Relaxed structures: MnAt2

One point defect at a time was put into MnAt2: At interstitial; Cu interstitial; Li interstitial. The perfect cell has 36 atoms. Its lattice was held, and the atoms relaxed.

MnAt2 (C2/m), spin-polarized, relaxed in BEEF-vdW (VASP):
{"group": "C2/m", "cell": {"a": 7.518, "b": 4.313, "c": 7.523, "beta": 90.32}, "sites": [["At", "4i", 0.1665, 0.5, 0.231], ["Mn", "2a", 0, 0, 0]]}

A neutral Cu interstitial in MnAt2 (C2/m), 36-atom cell, spin-polarized, relaxed in r2SCAN+rVV10 (our DFT code):
{"group": "C2/m", "cell": {"a": 15.845, "b": 12.668, "c": 14.683, "beta": 117.75}, "sites": [["At", "4i", 0.124, 0, 0.728], ["At", "4i", 0.1259, 0, 0.2279], ["At", "4i", 0.128, 0.5, 0.981], ["At", "4i", 0.1286, 0.5, 0.4802], ["At", "8j", 0.1245, 0.1668, 0.4785], ["At", "8j", 0.1257, 0.334, 0.7298], ["At", "8j", 0.1262, 0.1663, 0.9788], ["At", "8j", 0.1284, 0.3336, 0.2308], ["Cu", "2c", 0, 0, 0.5], ["Mn", "4i", 0.2489, 0, 0.6246], ["Mn", "4i", 0.2499, 0, 0.1242], ["Mn", "8j", 0.2494, 0.3353, 0.6287], ["Mn", "8j", 0.2494, 0.331, 0.1239]]}

A neutral Cu interstitial in MnAt2 (C2/m), 36-atom cell, spin-polarized, relaxed in rVV10 (our DFT code):
{"group": "C2/m", "cell": {"a": 15.706, "b": 12.762, "c": 14.809, "beta": 118.39}, "sites": [["At", "4i", 0.1223, 0, 0.7283], ["At", "4i", 0.1228, 0, 0.2264], ["At", "4i", 0.1259, 0.5, 0.9811], ["At", "4i", 0.1263, 0.5, 0.4806], ["At", "8j", 0.123, 0.334, 0.7298], ["At", "8j", 0.1236, 0.1662, 0.9778], ["At", "8j", 0.1242, 0.1688, 0.4782], ["At", "8j", 0.1255, 0.3339, 0.2296], ["Cu", "2c", 0, 0, 0.5], ["Mn", "4i", 0.2496, 0.5, 0.3753], ["Mn", "4i", 0.2499, 0.5, 0.8755], ["Mn", "8j", 0.2489, 0.3303, 0.1238], ["Mn", "8j", 0.2496, 0.336, 0.6306]]}

A neutral Cu interstitial in MnAt2 (C2/m), 36-atom cell, spin-polarized, relaxed in BEEF-vdW (VASP):
37
Lattice="-6.4695 3.7791 7.5341 -6.4695 -3.7791 -7.5341 -6.4695 -11.2565 7.4897" pbc="T T T"
At -4.313 -2.475 -1.864
At -6.471 -6.266 -1.771
At -8.643 -2.535 -1.778
At -10.783 -6.316 -1.703
Mn -10.783 -11.274 0.019
Mn -8.59 -7.51 0.006
Mn -10.783 -3.773 -0.009
Mn -6.505 -3.766 -0.039
Mn -12.917 -0.069 -0.013
Mn -8.648 -0.069 -0.013
At -12.94 -5.011 1.738
At -8.625 -5.011 1.738
At -4.313 -4.96 1.67
At -10.782 -1.272 1.746
At -6.461 -1.248 1.685
At -2.165 -1.248 1.684
At -12.939 -12.519 1.769
At -10.783 -8.802 1.83
Cu -10.783 -11.267 3.729
At -12.939 -10.014 5.688
At -8.626 -10.014 5.688
At -17.252 -10.002 5.802
At -15.104 -6.25 5.816
At -10.783 -6.226 5.755
At -6.461 -6.25 5.816
At -8.625 -2.487 5.763
At -6.453 1.245 5.756
Mn -10.783 -11.259 7.437
Mn -12.917 -7.429 7.514
Mn -8.648 -7.429 7.514
Mn -10.782 -3.724 7.51
Mn -6.505 -3.731 7.54
Mn -8.59 0.013 7.495
At -10.783 -8.752 9.189
At -15.096 -8.74 9.303
At -12.922 -4.963 9.278
At -8.643 -4.963 9.278

A neutral Li interstitial in MnAt2 (C2/m), 36-atom cell, spin-polarized, relaxed in r2SCAN+rVV10 (our DFT code):
{"group": "C2/m", "cell": {"a": 15.845, "b": 12.668, "c": 14.683, "beta": 117.75}, "sites": [["At", "4i", 0.1253, 0, 0.2266], ["At", "4i", 0.1265, 0, 0.7296], ["At", "4i", 0.1273, 0.5, 0.4816], ["At", "4i", 0.1285, 0.5, 0.9822], ["At", "8j", 0.1254, 0.3339, 0.731], ["At", "8j", 0.126, 0.1659, 0.9779], ["At", "8j", 0.1271, 0.3325, 0.2292], ["At", "8j", 0.1285, 0.1684, 0.4796], ["Li", "2c", 0, 0, 0.5], ["Mn", "4i", 0.2448, 0.5, 0.3733], ["Mn", "4i", 0.2499, 0, 0.1237], ["Mn", "8j", 0.2484, 0.3295, 0.1235], ["Mn", "8j", 0.2494, 0.3367, 0.6311]]}

A neutral Li interstitial in MnAt2 (C2/m), 36-atom cell, spin-polarized, relaxed in rVV10 (our DFT code):
{"group": "C2/m", "cell": {"a": 15.706, "b": 12.762, "c": 14.809, "beta": 118.39}, "sites": [["At", "4i", 0.1225, 0, 0.2261], ["At", "4i", 0.1246, 0.5, 0.4814], ["At", "4i", 0.1252, 0, 0.7301], ["At", "4i", 0.1256, 0.5, 0.9811], ["At", "8j", 0.1228, 0.3336, 0.7305], ["At", "8j", 0.1236, 0.1657, 0.9775], ["At", "8j", 0.1237, 0.3325, 0.228], ["At", "8j", 0.127, 0.1689, 0.4792], ["Li", "2c", 0, 0, 0.5], ["Mn", "4i", 0.2431, 0.5, 0.3727], ["Mn", "4i", 0.2498, 0.5, 0.8757], ["Mn", "8j", 0.2476, 0.3295, 0.1228], ["Mn", "8j", 0.2491, 0.3367, 0.6322]]}

A neutral Li interstitial in MnAt2 (C2/m), 36-atom cell, spin-polarized, relaxed in BEEF-vdW (VASP):
{"group": "C2/m", "cell": {"a": 16.858, "b": 12.939, "c": 15.036, "beta": 116.81}, "sites": [["At", "4i", 0.1288, 0, 0.7283], ["At", "4i", 0.1321, 0, 0.2301], ["At", "4i", 0.1364, 0.5, 0.4866], ["At", "4i", 0.138, 0.5, 0.9896], ["At", "8j", 0.1326, 0.1676, 0.4826], ["At", "8j", 0.1328, 0.3348, 0.7353], ["At", "8j", 0.1332, 0.1666, 0.9822], ["At", "8j", 0.1362, 0.3332, 0.2348], ["Li", "2c", 0, 0, 0.5], ["Mn", "4i", 0.2487, 0.5, 0.3755], ["Mn", "4i", 0.2497, 0, 0.1229], ["Mn", "8j", 0.2496, 0.171, 0.8753], ["Mn", "8j", 0.2499, 0.163, 0.3684]]}
